Relaxed structures from a DFT study of an ordered monolayer of the sulfonic acid C6H6O3S (R-SO3H → RSO3* + H*, R = phenyl, H* on a surface anion) on bare Cu2O(111)

They can include metastable forms, forms that only their symmetry keeps from distorting, and reference structures, such as a clean host or a free molecule. Many lattices were held, and may come from another functional. Learned potentials proposed many of the starting structures, and made any amorphous part.

A slab (18 C, 32 Cu, 18 H, 25 O and 3 S atoms), relaxed in rev-vdW-DF2 with the first 24 atoms held:
96
Lattice="0 10.3618 0 -5.9824 0 0 0 0 36" pbc="T T F"
O -2.482 1.739 1
O -5.474 6.92 1
Cu -1.04 2.603 1.627
Cu -4.031 7.784 1.627
Cu -2.604 0.077 1.687
Cu -3.858 2.662 1.716
Cu -5.595 5.258 1.687
Cu -0.867 7.843 1.716
O -5.477 3.472 2.111
O -2.486 8.653 2.111
Cu -2.011 4.684 2.224
Cu -5.002 9.865 2.224
O -0.15 0.395 3.472
O -3.141 5.576 3.472
Cu -5.933 3.676 3.914
Cu -2.941 8.857 3.914
Cu -4.649 1.229 4.211
Cu -1.657 1.218 4.158
Cu -4.649 6.399 4.158
Cu -1.658 6.41 4.211
Cu -3.211 3.872 4.253
Cu -0.219 9.053 4.253
O -3.14 2.11 4.836
O -0.149 7.291 4.836
O -0.22 3.83 5.782
O -3.225 9.029 5.778
Cu -0.218 2.099 6.534
Cu -4.714 4.707 6.527
Cu -1.709 4.714 6.503
Cu -3.207 7.317 6.516
Cu -4.717 9.877 6.525
Cu -1.73 9.854 6.55
Cu -3.231 1.95 6.666
Cu -0.18 7.422 6.674
O -3.208 5.593 7.227
O -0.234 0.355 7.269
O -3.256 1.898 8.507
O -0.216 7.523 8.52
Cu -1.745 2.952 8.673
Cu -4.734 2.956 8.845
Cu -0.235 5.708 8.851
Cu -0.187 0.542 9.124
Cu -3.063 5.543 9.087
Cu -4.715 8.236 9.332
Cu -1.741 8.242 9.251
Cu -3.189 0.259 9.361
O -0.283 3.921 9.368
O -3.212 8.911 10.195
H -0.436 3.758 10.356
O -0.03 0.909 10.966
O -2.905 5.44 10.982
H -3.125 8.908 11.188
O -4.218 3.408 11.39
O -5.255 5.636 11.516
O -2.423 0.888 11.609
O -1.16 2.993 11.588
S -4.043 4.809 11.731
S -1.13 1.534 11.781
O -0.174 8.727 12.096
H -0.374 6.21 12.222
O -1.205 6.591 12.733
O -2.535 8.573 12.914
S -1.154 8.122 12.964
H -4.593 1.979 13.124
H -1.683 4.07 13.254
C -0.645 1.341 13.48
C -3.672 4.871 13.484
C -5.34 1.714 13.878
C -2.444 4.401 13.959
H -5.646 5.595 14.02
H -2.61 0.677 14.056
H -4.638 9.004 14.091
C -1.624 0.983 14.409
C -4.673 5.265 14.375
C -0.596 8.233 14.646
C -5.29 8.694 14.911
C -5.052 1.767 15.242
C -2.213 4.356 15.333
H -2.444 7.417 15.418
H -4.059 2.084 15.568
H -1.25 3.99 15.697
C -1.449 7.795 15.663
C -1.314 1.026 15.771
C -4.432 5.211 15.751
C -0.046 1.432 16.186
C -3.203 4.762 16.232
C -4.864 8.749 16.24
H -5.218 5.527 16.441
H -2.072 0.746 16.508
H -3.866 9.13 16.468
C -1.003 7.844 16.983
H -5.792 1.478 17.253
H -3.015 4.722 17.309
C -5.705 8.329 17.271
H -1.659 7.501 17.788
H -5.362 8.378 18.308

A slab (18 C, 32 Cu, 18 H, 25 O and 3 S atoms), relaxed in rev-vdW-DF2 with the first 24 atoms held:
96
Lattice="0 10.3618 0 -5.9824 0 0 0 0 36" pbc="T T F"
O -2.482 1.739 1
O -5.474 6.92 1
Cu -1.04 2.603 1.627
Cu -4.031 7.784 1.627
Cu -2.604 0.077 1.687
Cu -3.858 2.662 1.716
Cu -5.595 5.258 1.687
Cu -0.867 7.843 1.716
O -5.477 3.472 2.111
O -2.486 8.653 2.111
Cu -2.011 4.684 2.224
Cu -5.002 9.865 2.224
O -0.15 0.395 3.472
O -3.141 5.576 3.472
Cu -5.933 3.676 3.914
Cu -2.941 8.857 3.914
Cu -4.649 1.229 4.211
Cu -1.657 1.218 4.158
Cu -4.649 6.399 4.158
Cu -1.658 6.41 4.211
Cu -3.211 3.872 4.253
Cu -0.219 9.053 4.253
O -3.14 2.11 4.836
O -0.149 7.291 4.836
O -0.227 3.757 5.794
O -3.2 9.073 5.784
Cu -4.737 4.663 6.534
Cu -1.696 4.669 6.509
Cu -3.18 7.334 6.494
Cu -0.237 2.072 6.628
Cu -4.7 9.891 6.59
Cu -1.708 9.879 6.602
Cu -3.268 2.092 6.668
Cu -0.128 7.259 6.661
O -3.209 5.57 7.147
O -0.221 0.355 7.394
O -3.428 2.108 8.506
O -0.016 7.229 8.482
Cu -4.429 8.143 8.829
Cu -3.218 0.359 9.023
Cu -0.177 5.471 9.016
Cu -3.016 5.658 8.992
Cu -4.944 2.937 9.136
Cu -1.921 2.978 9.062
Cu -1.494 8.132 9.112
Cu -0.006 0.214 9.262
O -3.015 9.017 9.733
O -0.459 3.795 9.847
H -3.293 8.922 10.706
H -0.576 3.953 10.834
O -2.833 5.739 10.869
O -5.705 0.146 11.149
O -5.249 5.901 11.325
O -0.709 8.294 11.492
S -3.986 5.314 11.735
O -4.024 3.83 11.84
O -4.266 8.687 11.945
S -5.644 9.209 11.924
O -1.883 1.721 12.465
O -1.062 4.055 12.46
H -4.951 2.936 12.657
H -1.561 6.512 12.881
S -1.078 2.737 13.082
O -5.56 2.299 13.222
H -2.119 9.793 13.306
C -3.582 5.913 13.355
C -0.002 9.557 13.639
C -2.313 6.398 13.664
H -5.588 5.484 14.022
C -1.317 9.784 14.045
H -3.947 9.21 14.227
C -4.59 5.817 14.317
H -3.539 2.091 14.39
C -4.948 9.471 14.57
C -1.572 2.896 14.782
C -2.041 6.741 14.991
C -2.863 2.506 15.139
H -1.054 7.128 15.252
H -5.645 3.665 15.433
C -1.576 9.992 15.399
C -4.301 6.165 15.637
C -0.673 3.385 15.731
H -2.594 10.188 15.729
C -5.225 9.665 15.924
C -3.022 6.611 15.976
C -0.545 9.944 16.339
H -5.082 6.095 16.4
C -3.252 2.604 16.476
H -4.423 9.576 16.662
H -4.25 2.27 16.768
H -2.792 6.879 17.011
C -1.075 3.484 17.062
C -2.363 3.091 17.436
H -0.764 10.106 17.398
H -0.374 3.861 17.812
H -2.671 3.157 18.482

A slab (18 C, 32 Cu, 18 H, 25 O and 3 S atoms), relaxed in rev-vdW-DF2 with the first 24 atoms held:
96
Lattice="0 10.3618 0 -5.9824 0 0 0 0 36" pbc="T T F"
O -2.482 1.739 1
O -5.474 6.92 1
Cu -1.04 2.603 1.627
Cu -4.031 7.784 1.627
Cu -2.604 0.077 1.687
Cu -3.858 2.662 1.716
Cu -5.595 5.258 1.687
Cu -0.867 7.843 1.716
O -5.477 3.472 2.111
O -2.486 8.653 2.111
Cu -2.011 4.684 2.224
Cu -5.002 9.865 2.224
O -0.15 0.395 3.472
O -3.141 5.576 3.472
Cu -5.933 3.676 3.914
Cu -2.941 8.857 3.914
Cu -4.649 1.229 4.211
Cu -1.657 1.218 4.158
Cu -4.649 6.399 4.158
Cu -1.658 6.41 4.211
Cu -3.211 3.872 4.253
Cu -0.219 9.053 4.253
O -3.14 2.11 4.836
O -0.149 7.291 4.836
O -0.228 3.839 5.782
O -3.225 9.013 5.785
Cu -0.226 2.109 6.543
Cu -4.717 4.704 6.542
Cu -1.722 4.711 6.517
Cu -4.713 9.877 6.529
Cu -3.209 7.31 6.56
Cu -1.732 9.853 6.552
Cu -3.24 1.974 6.662
Cu -0.175 7.373 6.666
O -0.234 0.361 7.267
O -3.216 5.58 7.273
O -3.284 1.939 8.499
O -0.215 7.462 8.503
Cu -1.766 2.961 8.698
Cu -4.768 2.966 8.864
Cu -0.248 5.671 8.902
Cu -0.199 0.496 9.13
Cu -3.106 5.551 9.143
Cu -1.759 8.233 9.117
Cu -4.69 8.205 9.218
Cu -3.21 0.29 9.302
O -0.313 3.899 9.425
O -3.211 8.934 10.048
H -0.452 3.692 10.408
O -0.047 0.721 10.993
O -2.964 5.477 11.047
H -3.108 8.824 11.047
O -4.275 3.436 11.38
O -1.162 2.841 11.569
O -5.317 5.657 11.639
O -2.411 0.746 11.733
S -1.111 1.393 11.827
S -4.101 4.822 11.788
H -0.42 6.269 12.429
O -2.84 8.266 12.53
O -0.427 8.801 12.919
H -4.49 1.837 13.055
O -1.216 6.501 13.059
H -1.734 3.942 13.184
S -1.587 7.998 13.215
C -0.543 1.26 13.506
C -3.684 4.792 13.529
C -5.21 1.588 13.839
C -2.452 4.272 13.932
H -2.49 0.647 14.168
H -5.612 5.545 14.169
C -1.48 0.918 14.478
C -4.634 5.183 14.475
H -4.004 8.754 14.573
C -1.994 8.057 14.944
C -4.851 1.595 15.189
C -2.151 4.197 15.291
C -3.261 8.493 15.332
H -3.837 1.884 15.472
H -0.026 7.403 15.548
H -1.18 3.803 15.6
C -1.102 0.909 15.821
C -4.327 5.09 15.835
C -1.015 7.724 15.881
C -5.781 1.259 16.177
C -3.082 4.613 16.246
H -1.83 0.628 16.586
H -5.074 5.39 16.575
C -3.543 8.602 16.696
H -4.524 8.966 17.011
H -5.485 1.272 17.23
C -1.316 7.817 17.238
H -2.84 4.555 17.311
C -2.579 8.258 17.645
H -0.561 7.549 17.982
H -2.809 8.341 18.711

A slab (32 Cu and 16 O atoms), relaxed in rev-vdW-DF2 with the first 24 atoms held:
48
Lattice="0 10.3618 0 -5.9824 0 0 0 0 36" pbc="T T F"
O -2.482 1.739 1
O -5.474 6.92 1
Cu -1.04 2.603 1.627
Cu -4.031 7.784 1.627
Cu -2.604 0.077 1.687
Cu -3.858 2.662 1.716
Cu -5.595 5.258 1.687
Cu -0.867 7.843 1.716
O -5.477 3.472 2.111
O -2.486 8.653 2.111
Cu -2.011 4.684 2.224
Cu -5.002 9.865 2.224
O -0.15 0.395 3.472
O -3.141 5.576 3.472
Cu -5.933 3.676 3.914
Cu -2.941 8.857 3.914
Cu -4.649 1.229 4.211
Cu -1.657 1.218 4.158
Cu -4.649 6.399 4.158
Cu -1.658 6.41 4.211
Cu -3.211 3.872 4.253
Cu -0.219 9.053 4.253
O -3.14 2.11 4.836
O -0.149 7.291 4.836
O -0.213 3.846 5.765
O -3.196 9.054 5.765
Cu -3.196 7.285 6.376
Cu -4.723 9.938 6.39
Cu -0.191 2.139 6.528
Cu -4.708 4.704 6.508
Cu -1.723 4.695 6.453
Cu -1.689 9.895 6.484
Cu -3.1 2.129 6.692
Cu -5.922 7.362 6.707
O -0.218 0.406 7.218
O -3.205 5.577 7.168
O -3.02 2.189 8.556
Cu -2.186 6.378 8.565
O -5.483 7.508 8.552
Cu -5.195 0.226 8.839
Cu -4.636 3.02 8.947
Cu -1.495 3.188 8.939
Cu -5.815 5.724 8.994
Cu -3.916 8.363 9.13
Cu -2.789 0.461 9.172
Cu -1.006 8.406 9.183
O -0.027 4.025 9.6
O -2.475 9.191 9.908

A slab (6 C, 16 Cu, 6 H, 11 O and 1 S atoms), relaxed in rev-vdW-DF2 with the first 12 atoms held:
40
Lattice="2.9912 -5.1809 0 2.9912 5.1809 0 0 0 36" pbc="T T F"
O 3.5 1.739 1
Cu 1.951 -2.578 1.627
Cu 3.378 0.077 1.687
Cu 2.124 2.662 1.716
O 3.496 -1.709 2.111
Cu 0.98 -0.497 2.224
O 2.842 -4.786 3.472
Cu 3.041 -1.505 3.914
Cu 1.334 1.229 4.211
Cu 4.325 1.218 4.158
Cu 2.772 3.872 4.253
O 2.842 2.11 4.836
O 2.756 -1.368 5.782
Cu 1.282 -0.501 6.534
Cu 4.242 -0.517 6.543
Cu 2.769 -3.071 6.554
Cu 2.802 2.076 6.671
O 5.752 0.363 7.22
O 2.752 2.029 8.51
Cu 2.73 0.239 8.949
Cu 4.203 -2.279 9.011
Cu 5.695 0.244 9.068
Cu 4.252 2.857 9.203
O 2.764 -1.414 9.84
H 2.962 -1.237 10.819
O 5.765 0.023 10.912
O 4.18 1.771 11.661
S 4.728 0.449 11.94
O 3.729 -0.615 12.142
C 2.725 -4.662 13.407
H 2.732 -2.501 13.454
H 2.923 3.544 13.509
C 3.079 -3.419 13.931
C 3.187 4.502 13.964
C 3.904 -3.377 15.058
C 1.017 -0.618 15.089
H 4.193 -2.41 15.475
H 1.388 -1.544 15.535
C 1.373 0.619 15.636
H 2.02 0.658 16.515

A slab (6 C, 16 Cu, 6 H, 11 O and 1 S atoms), relaxed in rev-vdW-DF2 with the first 12 atoms held:
40
Lattice="2.9912 -5.1809 0 2.9912 5.1809 0 0 0 36" pbc="T T F"
O 3.5 1.739 1
Cu 1.951 -2.578 1.627
Cu 3.378 0.077 1.687
Cu 2.124 2.662 1.716
O 3.496 -1.709 2.111
Cu 0.98 -0.497 2.224
O 2.842 -4.786 3.472
Cu 3.041 -1.505 3.914
Cu 1.334 1.229 4.211
Cu 4.325 1.218 4.158
Cu 2.772 3.872 4.253
O 2.842 2.11 4.836
O 2.755 -1.359 5.782
Cu 1.282 -0.494 6.54
Cu 4.237 -0.504 6.545
Cu 2.768 -3.063 6.552
Cu 2.797 2.098 6.674
O 5.752 0.37 7.221
O 2.721 2.111 8.514
Cu 4.152 -2.196 8.97
Cu 2.709 0.343 9.028
Cu 5.65 0.397 9.07
Cu 4.181 3.002 9.226
O 2.738 -1.334 9.864
H 2.978 -1.252 10.844
O 5.52 0.576 10.918
O 3.161 3.464 11.574
S 5.345 -0.548 11.925
O 3.925 -0.836 12.172
H 1.761 0.975 12.361
C 1.233 0.881 13.312
C 3.007 -4.983 13.396
H 2.702 2.012 14.401
C 1.758 1.466 14.463
H 4.342 -0.439 14.624
C 5.298 0.087 14.598
C 2.846 -4.504 15.744
C 1.07 1.364 15.676
H 1.482 1.831 16.574
H 5.298 0.607 16.691

A slab (6 C, 16 Cu, 6 H, 11 O and 1 S atoms), relaxed in rev-vdW-DF2 with the first 12 atoms held:
40
Lattice="2.9912 -5.1809 0 2.9912 5.1809 0 0 0 36" pbc="T T F"
O 3.5 1.739 1
Cu 1.951 -2.578 1.627
Cu 3.378 0.077 1.687
Cu 2.124 2.662 1.716
O 3.496 -1.709 2.111
Cu 0.98 -0.497 2.224
O 2.842 -4.786 3.472
Cu 3.041 -1.505 3.914
Cu 1.334 1.229 4.211
Cu 4.325 1.218 4.158
Cu 2.772 3.872 4.253
O 2.842 2.11 4.836
O 2.771 -1.346 5.785
Cu 1.292 -0.489 6.545
Cu 4.257 -0.496 6.55
Cu 2.779 -3.05 6.565
Cu 2.804 2.087 6.672
O 2.774 -4.801 7.234
O 2.782 2.116 8.507
Cu 4.247 -2.168 9.015
Cu 1.322 -2.145 8.986
Cu 2.815 -4.742 9.088
Cu 2.801 0.4 9.209
O 2.787 -1.357 9.871
H 2.761 -1.612 10.85
O 2.915 -4.725 10.953
O 3.636 1.32 11.443
S 5.024 1.248 11.896
O 2.634 -2.623 12.207
H 1.06 -0.544 12.948
C 5.073 0.258 13.367
C 3.208 4.658 13.64
H 3.083 0.864 13.956
C 3.961 0.265 14.212
C 3.215 3.868 14.79
H 4.081 3.237 14.998
C 3.986 -0.524 15.362
C 5.104 -1.312 15.65
H 3.119 -0.534 16.027
H 2.12 3.241 16.544
